Relaxed point defects in ZnGeO3 (R-3)

Each is one defect in a periodic cell, named by the atoms that it adds and removes. Nearby atoms may have rearranged, and its site needn't be the most stable one. Unless it was free, the lattice is the bulk crystal's, which may come from another functional.

One interstitial Br atom (BrGe16O48Zn16, charge -1), loosely relaxed in r2SCAN:
81
Lattice="-4.9664 -8.602 0 -9.9327 0 0 -4.9664 -2.8673 -9.2344" pbc="T T T"
Ge -9.879 -5.66 -9.186
Ge -14.853 -8.574 -9.112
Ge -12.341 -4.223 -9.081
Ge -9.945 -8.566 -8.996
Ge -7.364 -4.268 -8.963
O -13.937 -9.919 -8.209
O -16.472 -8.715 -8.18
O -14.16 -7.098 -8.218
O -13.955 -4.446 -8.17
O -11.734 -2.699 -8.167
O -6.748 -2.742 -8.18
O -8.931 -9.883 -8.136
O -9.23 -7.084 -8.051
O -6.324 -5.581 -8.067
O -11.56 -8.887 -8.042
O -11.36 -5.395 -8.016
O -8.992 -4.41 -8.029
Zn -12.295 -7.113 -7.609
Zn -4.922 -2.849 -7.457
Zn -7.378 -7.106 -7.371
Zn -9.935 -2.822 -7.354
Zn -12.402 -10.071 -6.452
Zn -17.418 -9.984 -6.466
Zn -9.978 -5.747 -6.375
Zn -14.863 -5.662 -6.347
O -12.848 -6.032 -5.958
O -6.11 -3.953 -5.922
O -13.393 -2.955 -5.761
O -10.554 -10.066 -5.736
O -8.271 -8.378 -5.66
O -10.834 -7.355 -5.655
O -8.149 -5.797 -5.673
O -10.842 -4.107 -5.674
O -8.592 -2.929 -5.693
O -15.657 -10.081 -5.622
O -13.31 -8.548 -5.625
O -15.857 -7.249 -5.624
Ge -12.496 -4.432 -4.947
Ge -7.581 -4.238 -4.831
Ge -14.927 -8.625 -4.727
Ge -9.891 -8.625 -4.743
Ge -5.063 -2.924 -4.673
Ge -12.398 -7.261 -4.569
O -14.27 -4.799 -4.588
Ge -7.471 -7.134 -4.461
Ge -10.071 -2.869 -4.439
O -6.769 -2.946 -3.73
O -11.862 -5.694 -3.633
O -6.887 -5.596 -3.564
O -9.065 -4.189 -3.572
O -11.723 -3.106 -3.553
O -4.275 -1.347 -3.635
O -11.433 -8.508 -3.54
O -6.487 -8.42 -3.499
O -13.989 -7.449 -3.54
O -9.081 -7.34 -3.52
O -9.406 -1.402 -3.486
Zn -5.039 -5.928 -2.949
Zn -10.021 -5.75 -2.831
Zn -7.531 -1.395 -2.797
Zn -2.486 -1.396 -2.739
Br -4.583 -3.702 -2.448
Zn -7.449 -4.3 -1.87
Zn -14.877 -8.584 -1.781
Zn -9.902 -8.565 -1.839
Zn -12.285 -4.302 -1.779
O -10.791 -6.916 -1.102
O -5.797 -6.917 -1.053
O -8.397 -5.861 -1.08
O -10.499 -4.319 -1.072
O -8.23 -2.624 -1.065
O -8.062 -8.677 -1.048
O -13.027 -8.618 -1.048
O -13.381 -5.8 -0.977
O -10.842 -1.52 -0.999
O -5.842 -1.485 -0.97
O -3.161 -2.682 -0.742
O -6.005 -4.303 -0.473
Ge -7.44 -7.152 -0.144
Ge -12.391 -7.098 -0.125
Ge -9.847 -2.833 -0.105

One interstitial Br atom (BrGe16O48Zn16, charge +1), loosely relaxed in r2SCAN:
81
Lattice="-4.9664 -8.602 0 -9.9327 0 0 -4.9664 -2.8673 -9.2344" pbc="T T T"
Ge -14.817 -8.609 -9.089
Ge -9.848 -5.655 -9.144
Ge -12.324 -4.29 -9.101
Ge -7.371 -4.302 -9.055
Ge -9.846 -8.615 -8.918
O -13.873 -9.926 -8.168
O -14.16 -7.108 -8.202
O -6.367 -5.618 -8.15
O -13.955 -4.496 -8.22
O -11.678 -2.791 -8.186
O -6.748 -2.797 -8.181
O -8.876 -9.937 -8.077
O -16.414 -8.782 -8.127
O -11.523 -8.809 -8.114
O -8.971 -4.421 -8.071
O -9.212 -7.089 -8.022
O -11.383 -5.523 -8.041
Zn -4.91 -2.909 -7.554
Zn -7.35 -7.151 -7.413
Zn -12.363 -7.142 -7.404
Zn -9.908 -2.833 -7.348
Zn -12.464 -9.986 -6.468
Zn -17.395 -9.943 -6.453
Zn -14.909 -5.671 -6.429
Zn -9.973 -5.708 -6.369
O -5.973 -4.026 -5.897
O -13.397 -2.93 -5.869
O -10.615 -9.947 -5.806
O -13.046 -5.806 -5.774
O -13.31 -8.395 -5.67
O -8.35 -8.373 -5.663
O -15.895 -7.223 -5.663
O -8.147 -5.755 -5.732
O -10.806 -4.057 -5.676
O -8.54 -2.901 -5.709
O -15.622 -10.049 -5.627
O -10.934 -7.239 -5.647
Ge -12.441 -4.254 -4.889
Ge -7.535 -4.221 -4.872
Ge -14.926 -8.571 -4.763
Ge -5.068 -2.747 -4.789
Ge -9.975 -8.556 -4.736
Ge -12.447 -7.127 -4.493
Ge -7.544 -7.122 -4.537
Ge -10.015 -2.815 -4.438
O -4.21 -4.256 -4.125
O -6.691 -2.908 -3.809
O -4.346 -1.403 -3.652
O -14.026 -7.39 -3.556
O -11.873 -5.587 -3.569
O -6.978 -5.604 -3.606
O -9.033 -4.151 -3.581
O -11.694 -3.022 -3.564
O -11.466 -8.439 -3.542
O -6.505 -8.358 -3.53
O -9.122 -7.335 -3.537
O -9.35 -1.338 -3.511
Zn -5.452 -6.385 -2.754
Zn -10.025 -5.736 -2.822
Zn -7.458 -1.4 -2.829
Zn -2.529 -1.349 -2.784
Br -4.814 -4.194 -2.393
Zn -7.619 -4.313 -1.928
Zn -9.908 -8.594 -1.79
Zn -14.783 -8.749 -1.747
Zn -12.292 -4.332 -1.728
O -12.971 -8.658 -1.054
O -8.046 -8.688 -1.07
O -10.739 -6.953 -1.07
O -8.344 -5.893 -1.056
O -10.469 -4.375 -1.081
O -8.229 -2.661 -1.099
O -10.864 -1.598 -1.057
O -5.722 -7.048 -0.953
O -5.83 -1.577 -1.003
O -13.295 -5.833 -0.865
O -3.263 -2.7 -0.899
O -5.749 -4.313 -0.674
Ge -12.326 -7.164 -0.088
Ge -7.4 -7.184 -0.112
Ge -9.846 -2.877 -0.132

One interstitial Br atom (BrGe16O48Zn16, charge +3), loosely relaxed in r2SCAN:
81
Lattice="-4.9664 -8.602 0 -9.9327 0 0 -4.9664 -2.8673 -9.2344" pbc="T T T"
Ge -9.975 -8.56 -9.167
Ge -17.416 -9.985 -9.067
Ge -14.916 -8.581 -9.095
Ge -7.496 -4.274 -9.082
Ge -12.468 -4.249 -9.105
O -13.954 -9.897 -8.2
O -11.591 -8.77 -8.203
O -14.288 -7.05 -8.215
O -9.308 -7.059 -8.229
O -6.519 -5.61 -8.202
O -11.479 -5.537 -8.187
O -14.102 -4.44 -8.221
O -9.126 -4.443 -8.179
O -6.847 -2.788 -8.163
O -9.029 -9.823 -8.075
O -16.481 -8.736 -8.067
O -11.834 -2.809 -8.064
Zn -12.429 -7.129 -7.709
Zn -5.02 -2.832 -7.461
Zn -7.518 -7.132 -7.424
Zn -9.957 -2.822 -7.4
Zn -14.969 -5.703 -6.564
Zn -12.445 -9.995 -6.546
Zn -9.929 -5.682 -6.543
Zn -17.461 -10.025 -6.307
O -13.392 -8.387 -5.795
O -10.88 -7.292 -5.836
O -15.615 -10.11 -5.692
O -10.639 -10.054 -5.703
O -8.353 -8.374 -5.699
O -8.129 -5.764 -5.654
O -13.128 -5.704 -5.742
O -10.783 -4.107 -5.673
O -5.861 -4.099 -5.677
O -13.446 -2.985 -5.65
O -8.471 -2.906 -5.704
O -15.901 -7.226 -5.635
Ge -12.404 -7.148 -4.863
Ge -14.98 -8.623 -4.824
Ge -9.973 -8.567 -4.788
Ge -12.386 -4.261 -4.802
Ge -7.518 -4.212 -4.83
Ge -7.529 -7.178 -4.505
Ge -9.963 -2.829 -4.476
Ge -5.032 -2.778 -4.54
O -11.589 -8.444 -3.678
O -11.768 -5.739 -3.662
O -6.51 -8.451 -3.575
O -13.982 -7.355 -3.56
O -9.158 -7.328 -3.563
O -8.952 -4.097 -3.563
O -11.591 -3.051 -3.557
O -6.592 -3.067 -3.578
O -9.32 -1.296 -3.572
O -4.369 -1.316 -3.576
O -6.973 -5.659 -3.442
Br -5.041 -5.665 -3.388
O -3.957 -4.071 -3.45
Zn -9.885 -5.628 -2.813
Zn -7.485 -1.507 -2.812
Zn -2.518 -1.411 -2.778
Zn -12.37 -7.136 -2.301
Zn -15.007 -8.618 -1.77
Zn -9.868 -8.619 -1.796
Zn -7.485 -4.274 -1.783
Zn -12.461 -4.178 -1.705
O -8.085 -8.643 -1.081
O -8.48 -5.84 -1.083
O -10.611 -4.384 -1.103
O -8.349 -2.622 -1.101
O -3.417 -2.591 -1.087
O -10.978 -1.572 -1.097
O -6.018 -1.482 -1.096
O -13.139 -8.545 -0.998
O -10.861 -7.045 -0.979
O -5.842 -6.994 -1.027
O -13.295 -5.833 -0.975
O -5.683 -4.299 -1.041
Ge -7.47 -7.149 -0.158
Ge -9.977 -2.841 -0.188
Ge -5.022 -2.811 -0.163

One interstitial Br atom (BrGe16O48Zn16, charge +5), loosely relaxed in r2SCAN:
81
Lattice="-4.9664 -8.602 0 -9.9327 0 0 -4.9664 -2.8673 -9.2344" pbc="T T T"
Ge -14.861 -8.614 -9.061
Ge -12.387 -4.406 -9.078
Ge -7.404 -4.329 -9.098
O -9.023 -9.981 -8.274
O -16.561 -8.782 -8.199
O -11.475 -8.737 -8.223
O -9.213 -7.243 -8.242
O -6.391 -5.568 -8.153
O -13.898 -9.92 -8.124
O -14.261 -7.114 -8.145
O -11.374 -5.676 -8.136
O -9.001 -4.605 -8.141
O -13.955 -4.543 -8.13
O -6.832 -2.786 -8.135
O -11.653 -2.77 -8.034
Zn -5.029 -3.018 -7.532
Zn -12.475 -7.157 -7.416
Zn -7.354 -7.07 -7.422
Zn -9.704 -2.981 -7.416
Zn -9.919 -8.637 -6.927
Br -17.247 -10.212 -6.584
Zn -12.448 -10.11 -6.391
Zn -14.844 -5.757 -6.444
Zn -9.903 -5.715 -6.416
O -15.737 -10.149 -5.799
O -13.154 -2.894 -5.763
O -13.247 -8.446 -5.671
O -15.846 -7.326 -5.685
O -8.055 -5.884 -5.697
O -12.998 -5.844 -5.665
O -5.75 -4.066 -5.707
O -8.462 -3.057 -5.678
O -10.564 -10.06 -5.59
O -8.314 -8.538 -5.586
O -10.78 -7.354 -5.579
O -10.742 -4.144 -5.632
Ge -7.405 -4.359 -4.794
Ge -14.855 -8.542 -4.706
Ge -12.312 -4.4 -4.697
Ge -9.908 -8.632 -4.411
Ge -12.374 -7.216 -4.449
Ge -7.393 -7.187 -4.438
Ge -9.868 -3.041 -4.353
Ge -5.045 -2.858 -4.4
O -3.944 -4.147 -3.688
O -9.304 -1.424 -3.693
O -6.438 -8.53 -3.572
O -6.724 -5.676 -3.592
O -6.644 -3.062 -3.57
O -13.989 -7.396 -3.512
O -11.726 -5.729 -3.515
O -8.884 -4.303 -3.52
O -11.516 -3.1 -3.528
O -11.46 -8.498 -3.427
O -8.969 -7.379 -3.448
O -4.293 -1.461 -3.442
Zn -4.887 -5.716 -2.959
Zn -9.913 -5.801 -2.682
Zn -7.497 -1.469 -2.729
Zn -2.416 -1.467 -2.724
Zn -7.443 -4.355 -1.866
Zn -14.865 -8.61 -1.818
Zn -12.345 -4.29 -1.82
Zn -9.893 -8.64 -1.624
O -13.369 -5.894 -1.202
O -5.573 -4.321 -1.188
O -5.875 -7.019 -1.143
O -8.276 -2.711 -1.072
O -10.85 -1.557 -1.054
O -13.019 -8.715 -0.981
O -8.064 -8.71 -1.032
O -10.758 -7.003 -1.022
O -8.403 -5.874 -1.021
O -10.555 -4.402 -1.039
O -3.295 -2.72 -1.045
O -5.914 -1.562 -0.974
Ge -12.414 -7.143 -0.248
Ge -4.982 -5.738 -0.179
Ge -9.9 -2.897 -0.152
Ge -7.446 -7.192 -0.132
Ge -4.918 -2.903 -0.137

One interstitial Br atom (BrGe16O48Zn16, atomic moments summing to 0.9 μB), loosely relaxed in r2SCAN:
81
Lattice="-4.9664 -8.602 0 -9.9327 0 0 -4.9664 -2.8673 -9.2344" pbc="T T T"
Ge -14.852 -8.586 -9.097
Ge -9.897 -5.665 -9.149
Ge -12.354 -4.253 -9.087
Ge -9.923 -8.567 -8.979
Ge -7.393 -4.284 -8.999
O -13.919 -9.921 -8.198
O -16.468 -8.74 -8.165
O -14.176 -7.102 -8.203
O -13.977 -4.458 -8.182
O -6.765 -2.758 -8.195
O -11.732 -2.736 -8.172
O -8.925 -9.892 -8.12
O -11.563 -8.848 -8.091
O -6.366 -5.594 -8.098
O -9.24 -7.087 -8.025
O -11.397 -5.449 -8.019
O -9.006 -4.414 -8.034
Zn -12.34 -7.131 -7.5
Zn -4.937 -2.856 -7.514
Zn -7.38 -7.129 -7.369
Zn -9.938 -2.817 -7.351
Zn -17.413 -9.977 -6.461
Zn -12.436 -10.034 -6.482
Zn -9.956 -5.729 -6.364
Zn -14.887 -5.648 -6.355
O -12.927 -5.945 -5.898
O -6.048 -3.981 -5.917
O -10.582 -10.013 -5.785
O -13.395 -2.954 -5.776
O -8.286 -8.368 -5.663
O -10.876 -7.308 -5.663
O -8.133 -5.782 -5.67
O -10.812 -4.086 -5.684
O -8.552 -2.92 -5.691
O -15.634 -10.069 -5.633
O -13.304 -8.487 -5.641
O -15.858 -7.229 -5.625
Ge -12.447 -4.368 -4.915
Ge -9.916 -8.592 -4.757
Ge -7.552 -4.234 -4.824
Ge -14.921 -8.604 -4.737
Ge -5.07 -2.832 -4.735
Ge -12.41 -7.214 -4.531
Ge -7.478 -7.131 -4.467
O -14.224 -4.727 -4.454
Ge -10.034 -2.849 -4.443
O -6.711 -2.937 -3.743
O -4.301 -1.373 -3.673
O -11.831 -5.663 -3.617
O -6.889 -5.594 -3.555
O -9.034 -4.166 -3.566
O -11.702 -3.08 -3.57
O -11.433 -8.49 -3.545
O -6.487 -8.414 -3.511
O -13.993 -7.43 -3.537
O -9.088 -7.345 -3.528
O -9.378 -1.379 -3.497
Zn -5.14 -6.052 -2.811
Zn -9.98 -5.74 -2.815
Zn -7.507 -1.4 -2.803
Zn -2.504 -1.385 -2.764
Br -4.519 -3.814 -2.512
Zn -14.863 -8.649 -1.773
Zn -9.927 -8.575 -1.822
Zn -12.26 -4.346 -1.756
Zn -7.468 -4.298 -1.846
O -8.076 -8.686 -1.063
O -13.022 -8.638 -1.051
O -10.785 -6.931 -1.086
O -8.394 -5.869 -1.08
O -10.488 -4.338 -1.069
O -8.247 -2.639 -1.068
O -5.779 -6.955 -1.041
O -13.369 -5.822 -0.952
O -10.876 -1.556 -1.023
O -5.85 -1.532 -0.987
O -3.24 -2.698 -0.79
O -5.894 -4.296 -0.582
Ge -7.437 -7.162 -0.153
Ge -12.384 -7.127 -0.113
Ge -9.864 -2.847 -0.105

One interstitial Br atom (BrGe16O48Zn16, charge +2, atomic moments summing to 0.9 μB), loosely relaxed in r2SCAN:
81
Lattice="-4.9664 -8.602 0 -9.9327 0 0 -4.9664 -2.8673 -9.2344" pbc="T T T"
Ge -17.442 -9.973 -9.069
Ge -14.942 -8.566 -9.111
Ge -10.001 -8.546 -9.145
Ge -7.506 -4.259 -9.091
Ge -12.483 -4.236 -9.106
O -13.985 -9.895 -8.227
O -11.618 -8.762 -8.188
O -14.302 -7.041 -8.227
O -9.317 -7.048 -8.197
O -6.526 -5.59 -8.206
O -11.498 -5.513 -8.162
O -14.111 -4.434 -8.217
O -9.13 -4.428 -8.172
O -6.861 -2.773 -8.168
O -9.05 -9.816 -8.068
O -16.499 -8.726 -8.072
O -11.842 -2.791 -8.068
Zn -12.451 -7.117 -7.661
Zn -7.512 -7.113 -7.415
Zn -9.963 -2.814 -7.396
Zn -5.029 -2.833 -7.446
Zn -12.421 -10.018 -6.543
Zn -14.951 -5.711 -6.525
Zn -9.94 -5.707 -6.514
Zn -17.419 -10.042 -6.291
O -13.355 -8.41 -5.862
O -10.878 -7.317 -5.813
O -13.095 -5.727 -5.754
O -15.571 -10.098 -5.7
O -10.62 -10.08 -5.69
O -8.34 -8.409 -5.688
O -8.122 -5.794 -5.687
O -10.77 -4.108 -5.686
O -5.864 -4.087 -5.714
O -13.423 -3.005 -5.676
O -8.446 -2.931 -5.711
O -15.89 -7.249 -5.647
Ge -14.914 -8.609 -4.808
Ge -9.965 -8.593 -4.775
Ge -12.418 -7.187 -4.834
Ge -12.366 -4.283 -4.792
Ge -7.512 -4.253 -4.834
Ge -7.504 -7.215 -4.506
Ge -9.936 -2.829 -4.488
Ge -4.987 -2.809 -4.533
O -13.893 -7.451 -3.652
O -11.724 -5.756 -3.666
O -11.533 -8.477 -3.646
O -6.473 -8.478 -3.57
O -9.143 -7.365 -3.566
O -8.948 -4.112 -3.574
O -6.571 -3.096 -3.581
O -11.542 -3.036 -3.579
O -9.28 -1.335 -3.582
O -4.339 -1.346 -3.572
O -3.822 -4.052 -3.46
O -7.066 -5.733 -3.448
Br -5.171 -5.475 -3.336
Zn -9.871 -5.658 -2.837
Zn -7.457 -1.509 -2.828
Zn -2.499 -1.431 -2.786
Zn -12.471 -7.086 -2.312
Zn -15.026 -8.57 -1.827
Zn -9.898 -8.592 -1.814
Zn -7.507 -4.258 -1.784
Zn -12.48 -4.169 -1.73
O -8.107 -8.632 -1.087
O -8.503 -5.827 -1.093
O -10.633 -4.36 -1.107
O -8.36 -2.606 -1.1
O -3.433 -2.59 -1.069
O -10.982 -1.541 -1.098
O -6.024 -1.467 -1.082
O -13.164 -8.528 -0.989
O -10.903 -7.018 -1.001
O -5.863 -6.976 -1.012
O -13.325 -5.805 -0.954
O -5.742 -4.268 -0.962
Ge -7.493 -7.136 -0.16
Ge -9.991 -2.823 -0.187
Ge -5.036 -2.792 -0.128

One interstitial Br atom (BrGe16O48Zn16, charge +4, atomic moments summing to 0.9 μB), loosely relaxed in r2SCAN:
81
Lattice="-4.9664 -8.602 0 -9.9327 0 0 -4.9664 -2.8673 -9.2344" pbc="T T T"
Ge -14.824 -8.651 -9.063
Ge -12.349 -4.446 -9.132
Ge -7.389 -4.366 -9.085
O -11.552 -2.925 -8.36
O -9.17 -7.288 -8.258
O -8.941 -10.047 -8.2
O -11.44 -8.775 -8.213
O -11.348 -5.733 -8.169
O -13.923 -4.575 -8.161
O -8.999 -4.638 -8.154
O -13.873 -9.954 -8.11
O -16.523 -8.871 -8.147
O -14.257 -7.151 -8.131
O -6.379 -5.607 -8.136
O -6.801 -2.83 -8.126
Zn -4.991 -3.059 -7.517
Zn -9.757 -3.005 -7.454
Zn -12.461 -7.177 -7.423
Zn -7.343 -7.112 -7.407
Zn -9.92 -8.627 -6.9
Br -17.192 -10.174 -6.539
Zn -12.466 -10.074 -6.371
Zn -14.866 -5.748 -6.435
Zn -9.931 -5.673 -6.397
O -15.601 -10.087 -5.711
O -13.273 -8.403 -5.673
O -15.904 -7.292 -5.691
O -13.035 -5.791 -5.67
O -8.081 -5.81 -5.684
O -10.789 -4.075 -5.677
O -5.756 -4.045 -5.708
O -8.467 -3.018 -5.684
O -13.275 -2.879 -5.674
O -10.603 -9.994 -5.568
O -10.84 -7.287 -5.583
O -8.448 -8.35 -5.544
Ge -7.417 -4.303 -4.786
Ge -14.9 -8.526 -4.719
Ge -12.358 -4.33 -4.714
Ge -12.422 -7.16 -4.458
Ge -9.947 -8.551 -4.379
Ge -7.448 -7.136 -4.425
Ge -9.891 -2.961 -4.39
Ge -5.004 -2.813 -4.43
O -6.483 -8.495 -3.576
O -6.756 -5.638 -3.576
O -3.959 -4.119 -3.634
O -6.617 -3.038 -3.586
O -9.299 -1.374 -3.639
O -14.041 -7.34 -3.54
O -11.752 -5.669 -3.532
O -8.918 -4.241 -3.537
O -11.524 -3.059 -3.534
O -11.505 -8.436 -3.426
O -9.005 -7.315 -3.382
O -4.313 -1.395 -3.434
Zn -4.92 -5.674 -2.959
Zn -7.48 -1.464 -2.762
Zn -9.941 -5.729 -2.694
Zn -2.441 -1.448 -2.728
Zn -7.421 -4.379 -1.866
Zn -14.873 -8.667 -1.849
Zn -12.354 -4.338 -1.821
Zn -9.891 -8.686 -1.589
O -13.308 -5.974 -1.154
O -5.53 -4.41 -1.19
O -13.043 -8.774 -1.076
O -5.83 -7.08 -1.105
O -10.717 -7.006 -1.054
O -8.273 -2.774 -1.078
O -5.894 -1.68 -1.083
O -8.052 -8.739 -1.015
O -8.352 -5.891 -0.985
O -10.557 -4.438 -1.013
O -3.271 -2.757 -1.046
O -10.849 -1.6 -1.042
Ge -12.352 -7.277 -0.253
Ge -4.918 -5.807 -0.15
Ge -4.895 -2.959 -0.157
Ge -7.412 -7.229 -0.11
Ge -9.881 -2.926 -0.138
